Relaxed surfaces of BaSrSiO4 (P21/c)

Miller indices refer to the conventional cell with roughly a = 7.3 Å, b = 5.7 Å, c = 19.6 Å, beta = 90.1°. A slab's termination, or an adsorbate's site, needn't be the most stable one. Unless it was free, the lattice is the bulk crystal's, which may come from another functional.

A (001) slab (8 Ba, 32 O, 8 Si and 8 Sr atoms), relaxed in r2SCAN with the first 28 atoms held:
56
Lattice="5.7402 0 0 0 7.339 0 0 0 34.4023" pbc="T T F"
Sr 1.568 3.672 12.814
O 3.026 1.457 13.144
O 5.702 1.586 13.193
Ba 4.31 6.182 13.895
Si 4.325 2.045 13.951
O 4.222 3.658 14.034
O 1.416 5.98 14.03
O 4.324 1.38 15.459
O 1.518 3.703 15.455
Si 1.415 5.316 15.537
Ba 1.43 1.178 15.594
O 0.038 5.774 16.296
O 2.715 5.903 16.345
Sr 4.172 3.688 16.675
Sr 4.317 0.017 17.727
O 2.676 2.048 18.086
O 0.006 2.287 18.083
Ba 1.314 4.855 18.813
Si 1.293 1.647 18.868
O 4.217 5.038 18.942
O 1.066 0.046 18.962
O 1.347 2.312 20.374
Si 4.163 5.702 20.448
O 3.936 7.304 20.354
Ba 4.184 2.494 20.503
O 2.876 5.063 21.233
O 5.546 5.302 21.23
Sr 1.447 7.333 21.589
Sr 4.286 0.342 8.148
O 0.141 2.1 8.388
O 2.852 2.269 8.371
Si 1.533 1.604 9.047
Ba 1.557 4.711 8.993
O 4.394 5.332 9.001
O 1.697 7.313 9.041
O 1.518 2.228 10.595
Si 4.43 5.786 10.571
O 4.555 0.063 10.655
Ba 4.416 2.619 10.692
O 0.001 5.113 11.306
O 3.074 5.24 11.331
Sr 1.439 0.008 11.757
Sr 1.299 3.667 22.643
O 5.594 1.435 23.077
O 2.927 1.563 23.085
O 4.407 3.725 23.741
Ba 4.299 6.279 23.712
Si 4.29 2.109 23.829
O 1.473 5.877 23.809
Ba 1.443 1.027 25.41
O 4.267 1.654 25.398
O 1.333 3.625 25.378
Si 1.47 5.258 25.36
O 2.863 5.763 26.009
O 0.15 5.918 26.039
Sr 4.456 3.997 26.257

A (100) slab (16 Ba, 64 O, 16 Si and 16 Sr atoms), relaxed in r2SCAN with the first 48 atoms held:
112
Lattice="5.7402 0 0 0 19.6547 0 0 0 30.4984" pbc="T T F"
Ba 1.43 8.979 12.748
Ba 1.44 18.807 12.748
O 4.324 9.115 12.95
O 4.286 18.942 12.95
O 5.585 1.602 13.024
O 3.026 11.429 13.024
O 2.908 1.553 13.153
Si 1.293 5.705 13.221
O 5.702 11.381 13.153
Si 1.577 15.532 13.221
Si 4.285 0.795 13.613
O 2.676 6.488 13.62
Si 4.325 10.623 13.613
O 0.194 16.316 13.62
O 1.347 4.2 13.887
O 0.006 6.492 13.859
O 1.524 14.028 13.887
O 2.864 16.319 13.859
Ba 4.184 4.072 14.07
Ba 4.427 13.899 14.07
O 4.388 0.714 15.226
Sr 1.302 1.935 15.239
O 4.222 10.542 15.226
Sr 1.568 11.762 15.239
Sr 4.172 7.901 15.259
O 1.518 9.121 15.272
Sr 4.438 17.728 15.259
O 1.352 18.949 15.272
Ba 1.314 5.764 16.429
Ba 1.557 15.591 16.429
O 2.876 3.344 16.639
O 4.217 5.635 16.611
O 5.734 13.171 16.639
O 4.394 15.462 16.611
O 5.546 3.347 16.878
Si 1.415 9.04 16.886
O 3.064 13.174 16.878
Si 1.455 18.867 16.886
Si 4.163 4.13 17.277
O 0.038 8.282 17.345
Si 4.447 13.958 17.277
O 2.832 18.109 17.345
O 1.454 0.721 17.549
O 2.715 8.234 17.474
O 1.416 10.548 17.549
O 0.155 18.061 17.474
Ba 4.3 0.856 17.751
Ba 4.31 10.683 17.751
O 1.509 9.442 8.033
O 1.361 19.269 8.033
Sr 1.255 2.007 8.134
Sr 1.615 11.835 8.134
Ba 1.33 6.088 9.126
Ba 1.54 15.915 9.126
O 2.596 3.623 9.176
O 0.274 13.451 9.176
O 5.211 2.98 9.298
O 4.43 5.58 9.329
O 3.399 12.807 9.298
O 4.181 15.407 9.329
Si 1.426 9.18 9.617
Si 1.445 19.008 9.617
Si 4.071 4.065 9.788
Si 4.539 13.893 9.788
O 0.108 8.386 10.163
O 2.762 18.214 10.163
O 1.477 0.868 10.306
O 2.694 8.369 10.262
O 1.393 10.696 10.306
O 0.176 18.196 10.262
Ba 4.316 0.704 10.516
Ba 4.295 10.531 10.516
O 3.926 4.013 11.425
O 4.685 13.84 11.425
Sr 4.323 6.83 11.498
Sr 4.287 16.658 11.498
Sr 1.434 3.021 11.594
O 1.09 5.615 11.608
Sr 1.436 12.849 11.594
O 1.78 15.442 11.608
O 3.96 4.22 18.891
Sr 4.304 6.814 18.905
O 4.65 14.048 18.891
Sr 4.306 16.642 18.905
Sr 1.453 3.005 19
Sr 1.417 12.832 19
O 1.056 5.822 19.074
O 1.814 15.65 19.074
Ba 1.445 9.131 19.982
Ba 1.425 18.959 19.982
O 5.564 1.467 20.236
O 4.347 8.967 20.192
O 3.046 11.294 20.236
O 4.263 18.795 20.192
O 2.978 1.449 20.336
O 5.632 11.277 20.336
Si 1.201 5.77 20.711
Si 1.669 15.597 20.711
Si 4.296 0.655 20.881
Si 4.315 10.482 20.881
O 1.56 4.255 21.169
O 2.341 6.855 21.2
O 1.311 14.083 21.169
O 0.529 16.683 21.2
O 5.467 6.212 21.322
O 3.144 16.039 21.322
Ba 4.2 3.747 21.372
Ba 4.41 13.575 21.372
Sr 4.125 7.828 22.365
Sr 4.485 17.655 22.365
O 4.379 0.393 22.465
O 4.232 10.221 22.465

A (010) slab (16 Ba, 64 O, 16 Si and 16 Sr atoms), relaxed in r2SCAN with the first 48 atoms held:
112
Lattice="7.339 0 0 -0.0212 19.6547 0 0 0 27.2684" pbc="T T F"
O 7.283 15.437 11.83
O 3.636 9.117 12.116
Sr 3.667 11.758 12.066
O 5.016 14.025 12.111
Si 5.681 15.531 12.057
Ba 2.473 15.586 12.078
O 1.369 0.714 12.18
Sr 0.006 2.983 12.187
Si 2.023 9.034 12.219
Ba 6.161 8.978 12.204
O 1.359 10.542 12.218
Sr -0.004 12.81 12.211
Ba 6.15 18.805 12.194
Si 2.013 18.862 12.179
Sr 3.678 1.931 12.332
O 5.027 4.198 12.288
Si 5.692 5.703 12.341
Ba 2.484 5.758 12.321
O 3.626 18.945 12.282
O 7.293 5.61 12.569
O 5.281 16.313 13.44
O 1.425 18.055 13.479
O 5.052 6.489 13.628
O 1.565 8.276 13.596
O 2.265 13.166 13.64
O 5.753 11.379 13.672
O 5.892 1.6 13.79
O 2.037 3.341 13.828
O 0.024 14.045 14.7
Ba 4.834 13.896 14.948
Si 1.626 13.951 14.927
Sr 3.64 17.724 14.936
O 3.692 0.71 14.986
Si 5.294 10.62 15.049
O 2.291 15.457 14.981
Ba 1.167 0.849 15.075
Si 5.305 0.793 15.09
Sr 7.322 6.844 15.057
O 5.959 9.113 15.05
Ba 1.157 10.677 15.064
Sr 7.312 16.672 15.081
O 5.949 18.941 15.088
Si 1.637 4.124 15.211
Ba 4.845 4.069 15.191
O 2.301 5.63 15.158
Sr 3.651 7.897 15.202
O 3.681 10.538 15.153
O 0.035 4.217 15.439
O 2.478 13.285 8.012
O 6.094 11.243 8.053
O 6.118 1.544 8.177
O 2.387 3.447 8.209
Ba 4.985 13.443 8.828
Ba 1.287 11.154 8.858
O 0.089 14.307 8.866
Ba 1.284 1.266 9.022
O 3.765 0.491 9.102
Ba 4.916 3.644 9.104
Si 1.702 14.166 9.121
O 3.754 10.306 9.151
Si 5.395 10.405 9.239
Si 5.388 0.633 9.287
O 2.308 15.683 9.313
Si 1.737 4.3 9.405
O 0.095 4.399 9.403
O 5.977 8.872 9.395
O 5.998 18.774 9.415
O 2.336 5.831 9.501
Sr 3.648 17.749 9.526
Sr 0.008 6.842 9.629
Sr 7.316 16.665 9.585
Sr 3.675 7.907 9.757
O 1.943 13.307 10.545
O 5.757 11.259 10.628
O 5.658 1.448 10.726
O 2.145 3.475 10.793
O 5.085 16.334 10.767
O 1.565 18.098 10.802
O 1.471 8.204 10.925
O 5.308 6.497 10.96
O 5.847 11.45 16.343
O 2.009 13.157 16.308
O 5.753 1.557 16.466
O 2.233 3.321 16.501
O 5.173 16.18 16.475
O 1.66 18.207 16.542
O 1.561 8.395 16.641
O 5.374 6.348 16.723
Sr 3.643 11.748 17.511
Sr 7.309 12.813 17.64
Sr 3.67 1.905 17.743
Sr 0.002 2.99 17.684
O 4.982 13.823 17.768
O 1.32 0.881 17.853
O 1.341 10.782 17.874
O 7.223 15.256 17.865
Si 5.581 15.354 17.864
O 5.009 3.972 17.955
Si 1.923 9.249 18.03
Si 1.93 19.022 17.982
Si 5.615 5.489 18.147
O 3.563 9.349 18.117
Ba 2.402 16.01 18.165
Ba 6.034 18.389 18.247
O 3.552 19.164 18.166
O 7.229 5.348 18.402
Ba 2.333 6.212 18.44
Ba 6.031 8.501 18.41
O 4.931 16.208 19.06
O 1.2 18.111 19.091
O 1.224 8.412 19.215
O 4.839 6.37 19.257

A (012) slab (24 Ba, 96 O, 24 Si and 24 Sr atoms), relaxed in r2SCAN with the first 64 atoms held:
168
Lattice="7.339 0 0 -0.0212 22.762 0 0 0 30.3686" pbc="T T F"
Sr 3.667 13.839 12.326
Sr 7.322 8.088 12.43
Sr 7.312 19.456 12.451
Sr 3.678 2.324 12.555
Sr 3.64 20.438 12.857
Sr 0.006 3.306 12.961
Sr -0.004 14.674 12.982
Sr 3.651 8.923 13.086
O 5.753 12.702 13.522
O 5.016 15.774 13.508
O 5.042 18.429 13.506
O 5.892 1.303 13.647
O 5.959 10.05 13.569
O 5.949 21.412 13.601
O 5.027 4.304 13.66
O 5.291 6.95 13.667
O 7.283 17.135 13.977
Si 5.681 17.101 14.221
O 3.671 22.693 14.231
Si 5.294 11.352 14.328
Ba 2.473 17.138 14.266
Ba 1.167 0.007 14.378
O 3.681 11.228 14.375
Ba 1.157 11.393 14.369
O 2.265 14.261 14.395
O 1.554 19.955 14.435
Si 5.284 22.713 14.363
Ba 2.484 5.635 14.476
Si 5.692 5.577 14.466
O 1.436 8.473 14.511
O 2.037 2.787 14.559
O 7.293 5.382 14.615
O 0.024 14.485 15.753
O 5.281 17.08 15.81
O 5.882 11.394 15.857
Ba 4.834 14.232 15.892
Si 1.626 14.29 15.902
O 5.742 22.674 15.934
O 5.052 5.606 15.974
Si 2.023 8.515 16.041
Ba 6.161 8.474 16
O 3.636 8.638 15.993
Si 2.013 19.916 16.006
Ba 6.15 19.86 15.99
Ba 4.845 2.728 16.102
Si 1.637 2.766 16.148
O 3.626 19.935 16.137
O 0.035 2.731 16.391
O 2.027 12.917 16.702
O 2.291 15.563 16.708
O 1.425 18.563 16.721
O 1.565 7.165 16.847
O 1.359 9.817 16.8
O 1.348 21.217 16.767
O 2.276 1.438 16.863
O 2.301 4.093 16.861
Sr 3.667 10.944 17.282
Sr 7.322 5.192 17.387
Sr 7.312 16.561 17.408
Sr 3.656 22.191 17.512
Sr 3.64 17.543 17.813
Sr 0.006 0.411 17.917
Sr -0.004 11.779 17.939
Sr 3.651 6.028 18.043
Sr 3.972 0.501 8.248
Sr 7.036 6.164 8.296
Sr 7.021 17.542 8.264
Sr 3.926 11.809 8.388
O 6.181 15.427 8.588
O 4.703 21.148 8.579
O 6.262 4.087 8.739
O 4.822 9.727 8.74
O 6.049 12.801 8.833
O 4.896 18.533 8.798
O 6.089 1.456 8.858
O 4.929 7.089 8.894
O 7.15 19.929 8.904
O 3.832 2.835 9.039
O 3.797 14.167 9.202
O 7.181 8.418 9.34
O 1.871 17.122 9.318
Ba 2.348 19.951 9.321
Si 5.558 19.952 9.272
O 1.841 0.11 9.379
Ba 1.295 2.859 9.435
Si 5.427 2.852 9.391
O 1.762 11.375 9.445
Ba 1.221 14.232 9.409
Si 5.426 14.218 9.358
O 1.76 5.743 9.505
Ba 2.42 8.491 9.526
Si 5.551 8.483 9.479
Ba 4.673 17.035 10.885
Si 1.459 17.155 10.898
O 7.2 17.404 10.942
O 5.336 20.077 10.905
Si 2.167 0.055 10.977
O 5.657 2.918 11.022
Ba 6.294 11.305 10.98
Si 2.158 11.409 11.029
O 5.804 14.338 10.957
Ba 6.282 22.695 10.969
Ba 4.732 5.576 11.08
Si 1.512 5.684 11.118
O 5.168 8.552 11.075
O 3.761 11.615 11.118
O 3.767 0.181 11.176
O 7.269 5.751 11.445
O 1.942 15.766 11.637
O 1.565 21.43 11.639
O 1.405 1.318 11.731
O 2.241 18.406 11.65
O 2.145 4.31 11.759
O 2.278 6.97 11.818
O 1.662 10.029 11.772
O 1.385 12.676 11.754
O 5.932 7.191 18.614
O 5.656 9.838 18.596
O 5.04 12.896 18.55
O 5.173 15.557 18.609
O 5.912 18.549 18.638
O 5.077 1.461 18.718
O 5.375 4.101 18.732
O 5.732 21.199 18.729
O 0.049 14.116 18.923
O 3.551 19.685 19.192
O 3.557 8.252 19.25
Si 5.159 8.458 19.339
O 2.15 11.315 19.294
Si 5.806 14.183 19.25
Ba 2.586 14.29 19.288
O 1.661 16.948 19.347
O 0.118 2.463 19.426
O 1.513 5.529 19.411
Ba 1.024 8.562 19.389
Si 5.151 19.811 19.391
Ba 1.014 19.934 19.399
Si 5.859 2.711 19.47
Ba 2.645 2.832 19.483
O 1.96 22.551 19.464
Ba 4.898 11.375 20.843
O 5.556 8.492 20.924
Si 1.766 11.384 20.89
O 5.558 14.124 20.864
Ba 6.023 17.008 20.934
Si 1.892 5.649 21.01
Ba 6.097 5.635 20.96
O 0.137 11.449 21.028
Si 1.891 17.015 20.978
O 5.476 19.757 20.99
Ba 4.949 22.678 21.048
O 5.447 2.745 21.051
Si 1.738 22.677 21.096
O 3.52 5.7 21.166
O 3.485 17.032 21.33
O 1.269 7.066 21.536
O 2.389 12.777 21.475
O 1.229 18.411 21.511
O 0.146 22.7 21.464
O 2.422 1.333 21.571
O 2.496 10.14 21.629
O 1.055 15.78 21.629
O 1.137 4.439 21.781
O 2.594 21.481 21.79
Sr 3.392 8.057 21.98
Sr 0.297 2.324 22.104
Sr 0.282 13.703 22.073
Sr 3.346 19.365 22.12
